Relaxed structures: C2/c Cu6Sn5(001) on F-43m SiC(110)

2 cells of Cu6Sn5(001) on 6 of SiC(110), with [010] along [1-1-1]; the film is strained by +4.1% and −2.6% in the plane and −0.7% along its normal. The learned potential PET-MAD placed the film on the substrate, for up to three pairs of terminations. DFT then relaxed up to 6 Å on each side of the interface, with the rest of the substrate held and the rest of the film rigid, and the same atoms of each slab alone.

The interface (72 C, 36 Cu, 72 Si and 30 Sn atoms), relaxed in r2SCAN+rVV10:
210
Lattice="6.1523 4.3503 0 -6.1523 8.7007 0 0 0 44.8" pbc="T T F"
C -0.002 1.129 6.567
C -3.079 5.479 6.567
C -0.002 5.479 6.567
C 3.074 5.479 6.567
C -3.079 9.83 6.567
C -0.002 9.83 6.567
Si 1.534 1.952 6.804
Si -1.542 6.303 6.804
Si 1.534 6.303 6.804
Si 4.61 6.303 6.804
Si -1.542 10.653 6.804
Si 1.534 10.653 6.804
Si -0.001 0.003 8.036
Si -3.077 4.353 8.036
Si -0.001 4.353 8.036
Si 3.075 4.353 8.036
Si -3.077 8.703 8.036
Si -0.001 8.703 8.036
C -1.54 3.291 8.073
C 1.536 3.291 8.073
C 4.612 3.291 8.073
C -4.616 7.641 8.073
C -1.54 7.641 8.073
C 1.536 7.641 8.073
C -0.002 1.084 9.618
Si 1.537 2.173 9.644
C -3.078 5.435 9.618
C -0.002 5.435 9.618
C 3.075 5.435 9.618
Si -1.539 6.523 9.644
Si 1.537 6.523 9.644
Si 4.613 6.523 9.644
C -3.078 9.785 9.618
C -0.002 9.785 9.618
Si -1.539 10.873 9.644
Si 1.537 10.873 9.644
Si -0.001 0.002 11.159
C -1.54 3.267 11.162
C 1.536 3.267 11.162
C 4.613 3.267 11.162
Si -3.077 4.353 11.159
Si -0.001 4.353 11.159
Si 3.075 4.353 11.159
C -4.616 7.617 11.162
C -1.54 7.617 11.162
C 1.536 7.617 11.162
Si -3.077 8.703 11.159
Si -0.001 8.703 11.159
C 0 1.088 12.697
Si -1.538 2.175 12.697
Si 1.538 2.175 12.697
C -3.076 5.438 12.697
C 0 5.438 12.697
C 3.076 5.438 12.697
Si -4.614 6.526 12.697
Si -1.538 6.525 12.697
Si 1.538 6.525 12.697
C -3.076 9.788 12.697
C 0 9.788 12.697
Si -1.538 10.876 12.697
Si 0 0 14.235
C -1.538 3.263 14.235
C 1.538 3.263 14.235
C 4.614 3.263 14.235
Si -3.076 4.35 14.235
Si 0 4.35 14.235
Si 3.076 4.35 14.235
C -4.614 7.613 14.235
C -1.538 7.613 14.235
C 1.538 7.613 14.235
Si -3.076 8.701 14.235
Si 0 8.701 14.235
C 0 1.088 15.773
Si -1.538 2.175 15.773
Si 1.538 2.175 15.773
C -3.076 5.438 15.773
C 0 5.438 15.773
C 3.076 5.438 15.773
Si -4.614 6.526 15.773
Si -1.538 6.525 15.773
Si 1.538 6.525 15.773
C -3.076 9.788 15.773
C 0 9.788 15.773
Si -1.538 10.876 15.773
Si 0 0 17.311
C -1.538 3.263 17.311
C 1.538 3.263 17.311
C 4.614 3.263 17.311
Si -3.076 4.35 17.311
Si 0 4.35 17.311
Si 3.076 4.35 17.311
C -4.614 7.613 17.311
C -1.538 7.613 17.311
C 1.538 7.613 17.311
Si -3.076 8.701 17.311
Si 0 8.701 17.311
C -0.002 1.078 18.843
Si 1.533 2.168 18.843
C -3.078 5.443 18.845
C -0.003 5.447 18.844
C 3.073 5.442 18.837
Si -1.541 6.534 18.849
Si 4.614 6.522 18.834
Si -4.614 6.527 18.864
Si 1.532 6.532 18.854
C -3.083 9.782 18.863
C -0.002 9.79 18.871
Si -1.542 10.871 18.858
C -1.543 3.272 20.35
C 1.536 3.262 20.364
Si 3.071 4.338 20.359
Si -0.003 4.35 20.369
C -4.612 7.592 20.427
C -1.548 7.625 20.387
C 1.52 7.629 20.4
Si -3.084 8.704 20.421
Si -0.014 8.713 20.429
Si 3.066 8.703 20.373
C -1.537 11.952 20.401
Si 0.01 13.032 20.379
C 3.059 5.468 21.837
Si 4.624 6.492 21.847
C 0.019 1.098 21.865
Si 1.54 2.198 21.922
C -3.082 5.437 21.927
C -0.017 5.451 21.908
Si -1.552 6.533 21.908
Si 1.528 6.524 21.93
C -3.075 9.803 21.985
C -0.021 9.774 22.04
Si -1.546 10.902 21.983
Si 1.513 10.862 22.009
Si 3.154 8.549 23.336
C -1.511 3.137 23.373
C 1.531 3.342 23.412
C 4.572 3.434 23.438
Si -0.062 4.266 23.381
Si 3.012 4.472 23.4
Si 0.004 0.107 23.458
C -1.574 7.567 23.471
C 1.581 7.552 23.505
C -4.676 7.652 23.519
Si -3.106 8.669 23.524
Si -0.021 8.595 23.573
Cu -1.132 1.855 24.861
Cu 1.424 1.968 24.854
Sn -1.555 5.885 25.006
Cu 2.442 6.255 25.007
Cu 1.823 8.71 25.22
Sn -2.044 11.199 25.326
Sn -4.606 6.869 25.684
Cu -3.196 9.067 25.926
Cu -0.379 9.385 26.054
Sn 1.315 4.22 26.299
Cu 3.91 4.887 26.612
Sn 0.428 1.014 27.043
Cu -1.926 7.348 27.003
Sn 0.841 7.354 27.229
Cu -0.613 11.672 27.451
Cu -0.829 5.198 27.565
Sn 3.93 7.227 27.893
Sn -2.114 9.501 28.366
Cu 0.367 3.277 28.64
Cu 0.493 9.767 28.614
Sn 3.217 3.76 28.848
Sn -3.005 5.91 28.849
Cu 1.74 1.462 29.521
Cu 1.831 7.951 29.598
Sn 0.273 5.718 29.927
Sn 0.301 12.248 29.872
Cu 2.937 5.986 30.487
Cu -3.216 8.161 30.487
Sn -0.54 2.121 30.934
Cu 1.666 3.687 30.93
Sn -0.539 8.647 30.934
Cu 1.666 10.213 30.93
Cu 4.259 4.123 31.39
Cu -1.893 6.298 31.39
Sn 3.081 8.217 31.978
Sn -3.072 10.393 31.978
Cu -0.427 4.496 32.296
Cu -0.427 11.022 32.296
Sn 2.248 5.102 33.069
Sn -3.904 7.277 33.069
Cu 0.886 2.691 33.344
Cu 0.886 9.217 33.344
Sn 5.725 4.608 33.59
Sn -0.428 6.783 33.59
Cu 2.187 7.386 34.392
Cu -3.966 9.561 34.392
Sn -1.34 3.669 34.706
Sn -1.34 10.194 34.706
Cu 3.705 5.629 35.281
Cu -2.448 7.804 35.281
Cu 0.138 1.667 35.678
Sn 2.344 3.303 35.685
Sn -3.808 5.478 35.685
Cu 0.138 8.192 35.678
Cu 5.038 3.763 36.118
Cu -1.115 5.938 36.118
Sn 1.589 6.165 36.915
Sn -4.563 8.34 36.915
Cu 0.026 3.934 37.017
Cu 0.027 10.46 37.017
Cu 1.419 2.058 37.824
Cu 1.419 8.584 37.824
Sn 4.808 5.913 37.932
Sn -1.344 8.088 37.932
Sn -2.186 4.698 38.282
Sn -2.186 11.223 38.282

The strained slab of C2/c Cu6Sn5(001) alone (36 Cu and 30 Sn atoms), relaxed in r2SCAN+rVV10:
66
Lattice="6.1523 4.3503 0 -6.1523 8.7007 0 0 0 26.88" pbc="T T F"
Sn -2.146 4.927 6.825
Sn -2.145 11.452 6.825
Cu 1.45 2.285 6.933
Cu 1.449 8.81 6.933
Cu 2.858 6.941 7.6
Cu -3.295 9.116 7.6
Cu -0.762 2.962 7.911
Sn 1.466 4.647 7.851
Sn -4.686 6.821 7.854
Cu -0.763 9.486 7.911
Cu 4.132 5.004 8.335
Cu -2.019 7.179 8.334
Sn 0.562 0.892 8.895
Sn 0.564 7.418 8.897
Cu -0.833 5.167 9.275
Cu -0.834 11.692 9.275
Sn 3.904 7.256 10.044
Sn -2.249 9.431 10.045
Cu 0.454 3.332 10.302
Cu 0.455 9.858 10.302
Sn 3.125 3.793 10.517
Sn -3.026 5.968 10.518
Cu 1.704 1.456 11.301
Cu 1.705 7.982 11.302
Sn 0.246 5.734 11.651
Sn 0.246 12.26 11.651
Cu 2.912 5.993 12.234
Cu -3.241 8.168 12.234
Sn -0.565 2.128 12.68
Cu 1.641 3.694 12.676
Sn -0.565 8.653 12.68
Cu 1.641 10.219 12.676
Cu 4.234 4.13 13.137
Cu -1.919 6.305 13.137
Sn 3.056 8.224 13.724
Sn -3.097 10.399 13.724
Cu -0.452 4.503 14.043
Cu -0.452 11.028 14.043
Sn 2.223 5.108 14.815
Sn -3.929 7.283 14.815
Cu 0.861 2.698 15.09
Cu 0.861 9.224 15.09
Sn 5.699 4.614 15.336
Sn -0.453 6.789 15.336
Cu 2.161 7.393 16.139
Cu -3.991 9.568 16.139
Sn -1.365 3.675 16.453
Sn -1.365 10.201 16.453
Cu 3.68 5.636 17.027
Cu -2.473 7.811 17.027
Cu 0.112 1.673 17.424
Sn 2.319 3.31 17.432
Sn -3.833 5.485 17.432
Cu 0.112 8.199 17.424
Cu 5.013 3.77 17.865
Cu -1.14 5.945 17.865
Sn 1.564 6.172 18.662
Sn -4.589 8.347 18.662
Cu 0.001 3.941 18.764
Cu 0.001 10.467 18.764
Cu 1.393 2.065 19.57
Cu 1.393 8.59 19.57
Sn 4.783 5.919 19.679
Sn -1.369 8.095 19.679
Sn -2.211 4.704 20.029
Sn -2.211 11.23 20.029

The interface (72 C, 36 Cu, 72 Si and 30 Sn atoms), relaxed in r2SCAN+rVV10:
210
Lattice="6.1523 4.3503 0 -6.1523 8.7007 0 0 0 46.08" pbc="T T F"
C -0.002 1.129 7.12
C -3.079 5.479 7.12
C -0.002 5.479 7.12
C 3.074 5.479 7.12
C -3.079 9.83 7.12
C -0.002 9.83 7.12
Si 1.534 1.952 7.357
Si -1.542 6.303 7.357
Si 1.534 6.303 7.357
Si 4.61 6.303 7.357
Si -1.542 10.653 7.357
Si 1.534 10.653 7.357
Si -0.001 0.003 8.589
C -1.54 3.291 8.627
C 1.536 3.291 8.627
C 4.612 3.291 8.627
Si -3.077 4.353 8.589
Si -0.001 4.353 8.589
Si 3.075 4.353 8.589
C -4.616 7.641 8.627
C -1.54 7.641 8.627
C 1.536 7.641 8.627
Si -3.077 8.703 8.589
Si -0.001 8.703 8.589
C -0.002 1.084 10.171
Si 1.537 2.173 10.197
C -3.078 5.435 10.171
C -0.002 5.435 10.171
C 3.075 5.435 10.171
Si -1.539 6.523 10.197
Si 1.537 6.523 10.197
Si 4.613 6.523 10.197
C -3.078 9.785 10.171
C -0.002 9.785 10.171
Si -1.539 10.873 10.197
Si 1.537 10.873 10.197
Si -0.001 0.002 11.712
C -1.54 3.267 11.716
C 1.536 3.267 11.716
C 4.613 3.267 11.716
Si -3.077 4.353 11.712
Si -0.001 4.353 11.712
Si 3.075 4.353 11.712
C -4.616 7.617 11.716
C -1.54 7.617 11.716
C 1.536 7.617 11.716
Si -3.077 8.703 11.712
Si -0.001 8.703 11.712
C 0 1.088 13.25
Si -1.538 2.175 13.25
Si 1.538 2.175 13.25
C -3.076 5.438 13.25
C 0 5.438 13.25
C 3.076 5.438 13.25
Si -4.614 6.526 13.25
Si -1.538 6.525 13.25
Si 1.538 6.525 13.25
C -3.076 9.788 13.25
C 0 9.788 13.25
Si -1.538 10.876 13.25
Si 0 0 14.788
C -1.538 3.263 14.788
C 1.538 3.263 14.788
C 4.614 3.263 14.788
Si -3.076 4.35 14.788
Si 0 4.35 14.788
Si 3.076 4.35 14.788
C -4.614 7.613 14.788
C -1.538 7.613 14.788
C 1.538 7.613 14.788
Si -3.076 8.701 14.788
Si 0 8.701 14.788
C 0 1.088 16.327
Si -1.538 2.175 16.327
Si 1.538 2.175 16.327
C -3.076 5.438 16.327
C 0 5.438 16.327
C 3.076 5.438 16.327
Si -4.614 6.526 16.327
Si -1.538 6.525 16.327
Si 1.538 6.525 16.327
C -3.076 9.788 16.327
C 0 9.788 16.327
Si -1.538 10.876 16.327
Si 0 0 17.865
C -1.538 3.263 17.865
C 1.538 3.263 17.865
C 4.614 3.263 17.865
Si -3.076 4.35 17.865
Si 0 4.35 17.865
Si 3.076 4.35 17.865
C -4.614 7.613 17.865
C -1.538 7.613 17.865
C 1.538 7.613 17.865
Si -3.076 8.701 17.865
Si 0 8.701 17.865
C 0.001 1.093 19.4
Si -1.535 2.176 19.411
Si 1.539 2.18 19.406
C -3.079 5.431 19.394
C -0.003 5.431 19.413
C 3.076 5.441 19.416
Si -1.542 6.518 19.393
Si 1.534 6.522 19.408
C -3.075 9.796 19.405
C -0.001 9.79 19.4
Si -1.538 10.883 19.411
Si 1.538 10.875 19.392
Si -0.003 0.009 20.938
C 1.541 3.272 20.949
C -4.617 7.622 20.912
C -1.539 7.606 20.915
C 1.535 7.602 20.949
Si -3.075 8.699 20.934
Si -0.009 8.692 20.933
Si 3.077 8.683 20.927
C -1.536 3.252 20.962
C 4.608 3.276 20.954
Si 0.001 4.347 20.962
Si 3.075 4.36 20.966
C -3.074 5.438 22.42
C -0.019 9.802 22.441
Si 1.536 10.848 22.42
C 0 1.102 22.485
Si 1.537 2.188 22.484
C 0.007 5.436 22.523
Si -1.534 6.52 22.456
Si 1.532 6.548 22.52
Si 4.607 6.526 22.527
C -3.082 9.809 22.493
Si -1.533 10.89 22.508
C 3.067 5.438 22.556
C -4.6 7.531 23.925
C -1.528 7.624 23.933
Si -3.094 8.57 23.907
Si -3.079 4.437 24.015
C 1.5 7.725 24.009
Si -0.058 8.778 24.022
Si 0.057 12.948 23.958
C -1.588 3.301 24.065
C 1.537 3.259 24.063
Si -0.011 4.318 24.058
Si 3.127 4.264 24.06
C -1.492 11.951 24.069
Cu -2.1 6.322 25.374
Cu 1.513 10.545 25.386
Sn 1.205 1.609 25.594
Cu -0.989 10.697 25.582
Sn 0.974 6.598 25.839
Sn 4.216 6.338 25.954
Cu -0.634 4.64 26.4
Sn -2.383 8.626 26.584
Cu 0.29 9.095 27.008
Sn 3.267 3.385 27.461
Sn -3.211 5.406 27.498
Cu 0.448 2.838 27.626
Cu 1.849 7.385 28.114
Sn 0.439 11.705 28.088
Cu -4.277 9.661 28.172
Cu -1.81 3.386 28.36
Cu -1.627 10.038 28.623
Sn 0.576 5.095 28.806
Cu 3.221 5.542 29.095
Cu -3.098 7.67 29.055
Sn -0.319 8.002 29.565
Sn -0.322 1.407 29.656
Cu 4.454 3.511 29.931
Cu -1.786 5.705 29.891
Sn 2.939 7.755 30.665
Sn -3.24 9.95 30.679
Cu -0.501 3.823 30.959
Cu -0.501 10.349 30.959
Sn 2.247 4.307 31.241
Sn -3.906 6.482 31.241
Cu 0.754 1.981 32.013
Cu 0.754 8.507 32.013
Sn 5.424 4.051 32.329
Sn -0.728 6.226 32.329
Cu 1.963 6.532 32.923
Cu -4.189 8.707 32.923
Sn -1.513 2.667 33.369
Cu 0.693 4.233 33.365
Sn -1.513 9.192 33.369
Cu 0.693 10.758 33.365
Cu 3.286 4.668 33.826
Cu -2.867 6.843 33.826
Sn 2.164 2.237 34.41
Sn 2.164 8.763 34.41
Cu -1.407 5.031 34.74
Cu -1.407 11.556 34.74
Sn 1.271 5.593 35.547
Sn -4.881 7.768 35.547
Cu -0.05 3.242 35.736
Cu -0.05 9.768 35.736
Sn 4.793 5.189 35.955
Sn -1.36 7.364 35.955
Cu 1.274 1.423 36.751
Cu 1.274 7.948 36.751
Sn -2.218 4.216 37.257
Sn -2.218 10.741 37.257
Cu 2.762 6.208 37.687
Cu -3.39 8.383 37.687
Cu -0.782 2.206 38.075
Cu -0.782 8.731 38.075
Sn 1.419 3.764 38.168
Sn 1.419 10.29 38.168
Cu 4.087 4.331 38.391
Cu -2.066 6.506 38.391
Sn 0.463 6.594 39.029
Sn -5.689 8.77 39.029

The strained slab of C2/c Cu6Sn5(001) alone (36 Cu and 30 Sn atoms), relaxed in r2SCAN+rVV10:
66
Lattice="6.1523 4.3503 0 -6.1523 8.7007 0 0 0 26.88" pbc="T T F"
Cu -2.058 6.596 6.769
Sn 0.183 0.594 6.873
Sn 0.496 6.817 6.998
Sn -2.165 9.112 7.094
Sn 3.74 6.529 7.349
Cu -0.955 4.555 7.515
Cu -0.716 11.256 7.491
Cu -4.276 7.463 7.606
Cu 0.323 9.165 8.333
Cu 0.433 2.721 8.362
Sn 3.064 3.379 8.411
Sn -3.248 5.293 8.6
Cu -4.245 9.591 9.094
Cu 1.798 7.356 9.292
Cu -1.747 10.006 9.642
Cu -1.748 3.406 9.676
Sn 0.524 5.027 9.672
Sn 0.478 11.588 9.825
Cu -2.986 7.688 9.993
Cu 3.19 5.523 10.078
Sn -0.294 1.417 10.603
Sn -0.401 7.938 10.645
Cu 4.325 3.51 10.982
Cu -1.82 5.673 10.962
Sn -3.3 9.915 11.717
Sn 2.875 7.744 11.791
Cu -0.547 3.825 12.021
Cu -0.547 10.35 12.021
Sn 2.201 4.309 12.303
Sn -3.951 6.484 12.303
Cu 0.708 1.983 13.075
Cu 0.708 8.509 13.075
Sn 5.378 4.053 13.391
Sn -0.774 6.228 13.391
Cu 1.918 6.533 13.985
Cu -4.235 8.709 13.985
Sn -1.559 2.668 14.431
Cu 0.647 4.235 14.427
Sn -1.559 9.194 14.431
Cu 0.647 10.76 14.427
Cu 3.24 4.67 14.888
Cu -2.913 6.845 14.888
Sn 2.119 2.239 15.472
Sn 2.119 8.764 15.472
Cu -1.452 5.033 15.802
Cu -1.453 11.558 15.802
Sn 1.226 5.595 16.609
Sn -4.927 7.77 16.609
Cu -0.096 3.244 16.798
Cu -0.096 9.77 16.798
Sn 4.747 5.191 17.017
Sn -1.406 7.366 17.017
Cu 1.229 1.425 17.813
Cu 1.229 7.95 17.813
Sn -2.264 4.217 18.319
Sn -2.264 10.743 18.319
Cu 2.716 6.21 18.749
Cu -3.436 8.385 18.749
Cu -0.828 2.207 19.137
Cu -0.828 8.733 19.137
Sn 1.374 3.766 19.23
Sn 1.374 10.292 19.23
Cu 4.041 4.333 19.453
Cu -2.112 6.508 19.453
Sn 0.417 6.596 20.091
Sn -5.735 8.771 20.091

The interface (72 C, 36 Cu, 72 Si and 30 Sn atoms), relaxed in r2SCAN+rVV10:
210
Lattice="6.1523 4.3503 0 -6.1523 8.7007 0 0 0 44.8" pbc="T T F"
C -0.002 1.129 6.539
C -3.079 5.479 6.539
C -0.002 5.479 6.539
C 3.074 5.479 6.539
C -3.079 9.83 6.539
C -0.002 9.83 6.539
Si 1.534 1.952 6.776
Si -1.542 6.303 6.776
Si 1.534 6.303 6.776
Si 4.61 6.303 6.776
Si -1.542 10.653 6.776
Si 1.534 10.653 6.776
Si -0.001 0.003 8.008
C -1.54 3.291 8.045
C 1.536 3.291 8.045
C 4.612 3.291 8.045
Si -3.077 4.353 8.008
Si -0.001 4.353 8.008
Si 3.075 4.353 8.008
C -4.616 7.641 8.045
C -1.54 7.641 8.045
C 1.536 7.641 8.045
Si -3.077 8.703 8.008
Si -0.001 8.703 8.008
C -0.002 1.084 9.59
Si 1.537 2.173 9.616
C -3.078 5.435 9.59
C -0.002 5.435 9.59
C 3.075 5.435 9.59
Si -1.539 6.523 9.616
Si 1.537 6.523 9.616
Si 4.613 6.523 9.616
C -3.078 9.785 9.59
C -0.002 9.785 9.59
Si -1.539 10.873 9.616
Si 1.537 10.873 9.616
Si -0.001 0.002 11.13
C -1.54 3.267 11.134
C 1.536 3.267 11.134
C 4.613 3.267 11.134
Si -3.077 4.353 11.13
Si -0.001 4.353 11.13
Si 3.075 4.353 11.13
C -4.616 7.617 11.134
C -1.54 7.617 11.134
C 1.536 7.617 11.134
Si -3.077 8.703 11.13
Si -0.001 8.703 11.13
C 0 1.088 12.669
Si -1.538 2.175 12.669
Si 1.538 2.175 12.669
C -3.076 5.438 12.669
C 0 5.438 12.669
C 3.076 5.438 12.669
Si -4.614 6.526 12.669
Si -1.538 6.525 12.669
Si 1.538 6.525 12.669
C -3.076 9.788 12.669
C 0 9.788 12.669
Si -1.538 10.876 12.669
Si 0 0 14.207
C -1.538 3.263 14.207
C 1.538 3.263 14.207
C 4.614 3.263 14.207
Si -3.076 4.35 14.207
Si 0 4.35 14.207
Si 3.076 4.35 14.207
C -4.614 7.613 14.207
C -1.538 7.613 14.207
C 1.538 7.613 14.207
Si -3.076 8.701 14.207
Si 0 8.701 14.207
C 0 1.088 15.745
Si -1.538 2.175 15.745
Si 1.538 2.175 15.745
C -3.076 5.438 15.745
C 0 5.438 15.745
C 3.076 5.438 15.745
Si -4.614 6.526 15.745
Si -1.538 6.525 15.745
Si 1.538 6.525 15.745
C -3.076 9.788 15.745
C 0 9.788 15.745
Si -1.538 10.876 15.745
Si 0 0 17.283
C -1.538 3.263 17.283
C 1.538 3.263 17.283
C 4.614 3.263 17.283
Si -3.076 4.35 17.283
Si 0 4.35 17.283
Si 3.076 4.35 17.283
C -4.614 7.613 17.283
C -1.538 7.613 17.283
C 1.538 7.613 17.283
Si -3.076 8.701 17.283
Si 0 8.701 17.283
C 0.005 1.091 18.82
Si -1.536 2.177 18.814
Si 1.541 2.175 18.819
C -3.078 5.435 18.838
C 0.002 5.441 18.828
C 3.08 5.441 18.813
Si -1.538 6.524 18.831
Si 1.542 6.525 18.823
C -3.071 9.787 18.815
C 0.001 9.781 18.822
Si -1.532 10.873 18.815
Si 1.538 10.873 18.827
C -1.54 3.273 20.347
C 4.629 3.272 20.342
Si 3.082 4.347 20.342
Si -3.067 8.692 20.349
C 1.538 3.275 20.351
Si 0 4.353 20.365
C -4.602 7.607 20.364
C -1.533 7.594 20.382
C 1.541 7.597 20.373
Si -6.135 8.701 20.356
Si 0.009 8.686 20.361
Si 3.07 8.696 20.386
C -3.062 9.825 21.836
C 0.012 1.119 21.887
Si 1.566 2.186 21.885
C -0.001 5.419 21.949
C 3.085 5.431 21.873
Si -4.601 6.538 21.935
Si 1.535 6.511 21.931
Si 4.609 6.514 21.851
C 0.029 9.795 21.878
Si -1.515 10.87 21.865
C -3.074 5.426 21.975
Si -1.544 6.517 21.959
C -1.542 3.214 23.398
C 1.609 3.244 23.446
Si 0.029 4.213 23.405
Si 3.121 4.333 23.406
C -4.603 7.694 23.391
C -1.563 7.717 23.386
Si 0.001 8.681 23.393
Si -3.111 8.77 23.375
C -1.498 11.943 23.387
Si 0.004 13.032 23.397
C 1.51 7.579 23.474
Si 3.05 8.587 23.46
Cu 1.997 6.226 24.921
Sn 4.607 6.048 25.035
Sn -0.786 10.634 25.126
Sn 2.268 1.997 25.291
Cu -4.431 7.162 25.311
Sn -1.777 7.205 25.499
Sn -0.32 4.817 25.852
Cu 0.37 0.37 26.114
Sn 2.416 9.229 26.355
Cu 0.703 7.175 26.716
Cu -0.362 2.542 27.241
Cu -0.869 8.982 27.323
Cu -2.139 11.146 27.424
Cu 0.523 11.146 27.46
Sn 3.044 6.342 27.711
Sn -3.545 8.566 27.708
Cu 0.871 4.917 27.989
Cu -1.799 4.374 28.163
Sn 5.47 4.566 28.618
Cu -3.421 6.14 28.937
Sn -0.812 6.792 28.854
Cu 2.901 3.995 29.044
Sn 0.077 9.875 29.687
Sn 0.165 3.312 29.791
Cu -4.73 7.918 30.081
Cu 1.526 5.817 30.167
Sn 2.869 8.255 30.331
Sn -3.283 10.43 30.331
Cu 0.179 1.097 31.103
Cu 0.179 7.623 31.103
Sn 3.687 4.81 31.419
Sn -2.465 6.986 31.419
Cu -1.28 2.896 32.013
Cu -1.28 9.422 32.013
Sn 0.07 5.257 32.459
Cu 2.281 6.815 32.455
Cu -3.871 8.99 32.455
Sn 0.07 11.783 32.459
Cu 3.556 2.589 32.916
Cu -2.596 4.764 32.916
Sn 0.872 2.288 33.503
Sn 0.872 8.814 33.503
Cu 2.336 4.559 33.832
Cu -3.816 6.734 33.832
Sn 3.751 6.905 34.631
Sn -2.401 9.08 34.631
Cu 1.102 6.441 34.849
Cu -5.051 8.616 34.849
Sn 4.553 3.82 35.085
Sn -1.599 5.995 35.085
Cu -0.225 1.742 35.87
Cu -0.225 8.267 35.87
Sn 1.189 4.01 36.228
Sn 1.189 10.536 36.228
Cu -1.397 3.751 36.816
Cu -1.397 10.277 36.816
Cu -0.125 6.068 37.236
Cu -0.125 12.594 37.236
Sn 2.092 7.754 37.257
Sn -4.061 9.929 37.257
Cu 3.48 3.523 37.526
Cu -2.672 5.698 37.526
Cu 2.071 5.392 38.218
Cu -4.081 7.567 38.218
Sn 4.628 5.844 38.307
Sn -1.524 8.019 38.307

The strained slab of C2/c Cu6Sn5(001) alone (36 Cu and 30 Sn atoms), relaxed in r2SCAN+rVV10:
66
Lattice="6.1523 4.3503 0 -6.1523 8.7007 0 0 0 26.88" pbc="T T F"
Sn 4.629 5.543 6.841
Sn -1.526 7.708 6.841
Sn -0.665 4.653 7.155
Sn -0.669 11.182 7.157
Cu 2.069 5.139 7.3
Cu -4.086 7.313 7.3
Cu 0.684 7.002 8.111
Cu -5.469 9.178 8.111
Sn 2.203 2.709 8.174
Sn 2.202 9.234 8.174
Cu -0.475 2.494 8.973
Cu -0.477 9.019 8.969
Cu 0.767 4.731 9.44
Cu 0.765 11.256 9.44
Sn 2.976 6.381 9.453
Sn -3.177 8.556 9.452
Cu -1.818 4.351 9.804
Cu -1.818 10.875 9.806
Sn 5.444 4.564 10.389
Sn -0.708 6.74 10.389
Cu 2.834 3.951 10.727
Cu -3.319 6.126 10.727
Sn 0.213 3.322 11.519
Sn 0.213 9.847 11.518
Cu 1.516 5.769 11.78
Cu -4.636 7.944 11.779
Sn 2.898 8.195 12.059
Sn -3.255 10.37 12.059
Cu 0.208 1.037 12.831
Cu 0.208 7.563 12.831
Sn 3.716 4.75 13.147
Sn -2.437 6.925 13.147
Cu -1.252 2.836 13.741
Cu -1.252 9.361 13.741
Sn 0.098 5.197 14.187
Cu 2.31 6.755 14.183
Cu -3.842 8.93 14.183
Sn 0.098 11.723 14.187
Cu -2.568 4.704 14.644
Cu -2.568 11.229 14.644
Sn 0.9 2.228 15.231
Sn 0.9 8.754 15.231
Cu 2.365 4.499 15.56
Cu -3.788 6.674 15.56
Sn 3.78 6.845 16.359
Sn -2.373 9.02 16.359
Cu 1.13 6.381 16.577
Cu -5.022 8.556 16.577
Sn 4.581 3.76 16.813
Sn -1.571 5.935 16.813
Cu -0.196 1.681 17.598
Cu -0.196 8.207 17.598
Sn 1.218 3.95 17.956
Sn 1.218 10.476 17.956
Cu -1.368 3.691 18.544
Cu -1.368 10.216 18.544
Cu -0.097 6.008 18.964
Sn 2.12 7.693 18.985
Sn -4.032 9.869 18.985
Cu -0.097 12.533 18.964
Cu 3.508 3.463 19.254
Cu -2.644 5.638 19.254
Cu 2.1 5.332 19.945
Cu -4.053 7.507 19.945
Sn 4.657 5.784 20.035
Sn -1.495 7.959 20.035
